Relaxed surfaces of AgAu2Th (Pmmn)

Miller indices refer to the conventional cell with roughly a = 5.2 Å, b = 6.9 Å, c = 4.9 Å. A slab's termination, or an adsorbate's site, needn't be the most stable one. Unless it was free, the lattice is the bulk crystal's, which may come from another functional.

A (001) slab with OH added as an adsorbate (Ag4Au8HOTh4), relaxed in RPBE with the first 8 atoms held:
18
Lattice="5.1812 0 0 0 6.9542 0 0 0 23.7315" pbc="T T F"
Au 1.295 3.492 6.56
Au 1.295 6.94 6.56
Ag 3.886 5.216 6.901
Th 3.886 1.739 7.252
Th 1.295 5.216 9.053
Ag 1.295 1.739 9.156
Au 3.886 3.57 9.63
Au 3.886 6.861 9.63
Au 1.865 3.586 11.733
Au 1.865 6.845 11.733
Th 4.53 1.739 12.009
Ag 4.527 5.216 12.112
Ag 1.88 1.739 14.166
Th 1.853 5.216 14.456
Au 4.448 0.213 14.575
Au 4.448 3.264 14.575
O 1.873 5.216 16.555
H 1.879 5.216 17.522
